Relaxed crystal structures

TmPdH3 (Pm-3m), relaxed in r2SCAN:
{"group": "Pm-3m", "cell": {"a": 3.653}, "sites": [["Tm", "1a", 0, 0, 0], ["Pd", "1b", 0.5, 0.5, 0.5], ["H", "3c", 0, 0.5, 0.5]]}

TmPd3H (P63/mmc), relaxed in r2SCAN:
{"group": "P6_3/mmc", "cell": {"a": 5.813, "c": 4.839}, "sites": [["Tm", "2c", "1/3", "2/3", 0.25], ["Pd", "6h", 0.8426, 0.6852, 0.25], ["H", "2d", "1/3", "2/3", 0.75]]}
